Relaxed structures: I41/amd Mo2N(001) on P63/mmc GaS(0001)

3 cells of Mo2N(001) on 5 of GaS(0001), with [110] along [1-100]; the film is strained by +3.0% and −0.9% in the plane and −0.9% along its normal. The learned potential PET-MAD placed the film on the substrate, for up to three pairs of terminations. DFT then relaxed up to 6 Å on each side of the interface, with the rest of the substrate held and the rest of the film rigid, and the same atoms of each slab alone.

The interface (30 Ga, 36 Mo, 18 N and 30 S atoms), relaxed in r2SCAN+rVV10:
114
Lattice="0 6.198 0 -8.946 -3.099 0 0 0 46.08" pbc="T T F"
S -5.367 -1.03 6.756
S -7.157 2.069 6.756
S -3.578 2.069 6.756
S 0 2.069 6.756
S -1.789 5.168 6.756
Ga -7.157 -2.063 7.836
Ga -5.368 1.036 7.836
Ga -1.789 1.036 7.836
Ga -3.579 4.135 7.836
Ga 0 4.135 7.836
Ga -7.155 -2.067 10.282
Ga -8.944 1.032 10.282
Ga -5.366 1.032 10.282
Ga -1.787 1.032 10.282
Ga -3.576 4.131 10.282
S -5.368 -1.033 11.358
S -7.157 2.066 11.358
S -3.578 2.066 11.358
S 0 2.066 11.358
S -1.789 5.165 11.358
S -7.157 -2.066 14.509
S -5.368 1.033 14.509
S -1.789 1.033 14.509
S -3.578 4.132 14.509
S 0 4.132 14.509
Ga -5.368 -1.033 15.583
Ga -7.157 2.066 15.583
Ga -3.578 2.066 15.583
Ga 0 2.066 15.583
Ga -1.789 5.165 15.583
Ga -5.368 -1.033 18.02
Ga -7.157 2.066 18.02
Ga -3.578 2.066 18.02
Ga 0 2.066 18.02
Ga -1.789 5.165 18.02
S -7.157 -2.066 19.093
S -5.368 1.033 19.093
S -1.789 1.033 19.093
S -3.578 4.132 19.093
S 0 4.132 19.093
S -5.368 -1.033 22.245
S -7.157 2.066 22.245
S -3.578 2.066 22.245
S 0 2.066 22.245
S -1.789 5.165 22.245
Ga -7.148 -2.064 23.332
Ga -8.944 1.026 23.312
Ga -5.379 1.026 23.302
Ga -1.796 1.039 23.323
Ga -3.573 4.129 23.292
Ga -8.935 0.962 25.742
Ga -5.419 1.033 25.726
Ga -3.571 4.155 25.705
Ga -7.128 -2.079 25.806
Ga -1.81 1.039 25.785
S -3.679 2.134 26.839
S -1.754 5.137 26.837
S -5.273 -0.972 26.893
S -7.202 2.034 26.895
S -0.004 2.042 26.957
N -2.969 0.533 29.201
N -5.964 3.622 29.221
N -8.945 0.575 29.273
Mo -4.362 2.109 29.335
Mo -1.542 5.181 29.335
Mo -7.514 -1.029 29.386
Mo -4.547 -0.995 29.406
Mo -7.42 2.079 29.413
Mo -1.439 2.089 29.452
Mo -5.947 0.536 31.097
Mo -0.002 0.53 31.114
Mo -2.974 3.634 31.098
Mo -8.938 0.541 31.318
Mo -2.97 0.52 31.268
Mo -5.947 3.628 31.272
N -7.435 -1.019 31.398
N -4.476 2.081 31.391
N -1.478 5.18 31.409
Mo -4.462 -1.017 33.14
Mo -7.447 2.079 33.139
Mo -1.484 2.086 33.14
N -8.935 -2.571 33.234
N -5.948 0.529 33.229
N -2.971 3.627 33.223
Mo -7.441 -1.024 33.443
Mo -4.457 2.071 33.442
Mo -1.476 5.168 33.451
Mo -8.93 0.524 35.041
Mo -2.966 0.524 35.041
Mo -5.948 3.623 35.041
N -4.441 -1.047 35.222
N -7.423 2.052 35.222
N -1.459 2.052 35.222
Mo -8.922 -2.584 35.327
Mo -5.94 0.514 35.327
Mo -2.958 3.613 35.327
N -8.912 0.496 37.1
N -2.948 0.496 37.1
N -5.93 3.595 37.1
Mo -7.447 -1.032 37.207
Mo -4.465 2.067 37.207
Mo -1.483 5.166 37.207
Mo -4.471 -1.012 37.332
Mo -7.453 2.087 37.332
Mo -1.489 2.087 37.332
Mo -8.871 -2.632 39.024
Mo -5.889 0.467 39.024
Mo -2.907 3.566 39.024
Mo -3.01 0.586 39.078
Mo -5.992 3.685 39.078
Mo -0.028 3.685 39.078
N -7.493 -0.975 39.355
N -4.511 2.123 39.355
N -1.529 5.222 39.355

The strained slab of I41/amd Mo2N(001) alone (36 Mo and 18 N atoms), relaxed in r2SCAN+rVV10:
54
Lattice="0 6.198 0 -8.946 -3.099 0 0 0 24" pbc="T T F"
N -8.889 0.454 6.871
N -2.925 0.454 6.87
N -5.907 3.553 6.87
Mo -7.399 -1.094 7.136
Mo -4.416 2.006 7.136
Mo -1.435 5.104 7.136
Mo -4.407 -1.109 7.236
Mo -7.389 1.99 7.236
Mo -1.425 1.99 7.237
Mo -8.886 -2.645 8.871
Mo -5.905 0.455 8.871
Mo -2.924 3.554 8.871
Mo -8.88 0.43 9.01
Mo -2.917 0.429 9.01
Mo -5.899 3.528 9.01
N -7.383 -1.117 9.131
N -4.401 1.982 9.131
N -1.419 5.081 9.131
Mo -4.412 -1.113 10.9
Mo -7.394 1.985 10.9
Mo -1.43 1.986 10.9
N -8.878 -2.664 10.997
N -5.896 0.435 10.997
N -2.914 3.534 10.997
Mo -7.383 -1.114 11.211
Mo -4.4 1.984 11.211
Mo -1.419 5.084 11.211
Mo -8.875 0.436 12.8
Mo -2.911 0.436 12.8
Mo -5.893 3.535 12.8
N -4.386 -1.135 12.982
N -7.368 1.964 12.982
N -1.404 1.964 12.982
Mo -8.867 -2.673 13.087
Mo -5.885 0.426 13.087
Mo -2.902 3.525 13.087
N -8.857 0.408 14.86
N -2.893 0.408 14.86
N -5.875 3.507 14.86
Mo -7.392 -1.12 14.967
Mo -4.41 1.979 14.967
Mo -1.428 5.078 14.967
Mo -4.416 -1.101 15.092
Mo -7.398 1.998 15.092
Mo -1.434 1.998 15.092
Mo -8.816 -2.721 16.784
Mo -5.834 0.378 16.784
Mo -8.919 0.497 16.838
Mo -2.955 0.497 16.838
Mo -2.852 3.477 16.784
Mo -5.937 3.596 16.838
N -7.438 -1.064 17.115
N -4.456 2.035 17.115
N -1.474 5.134 17.115
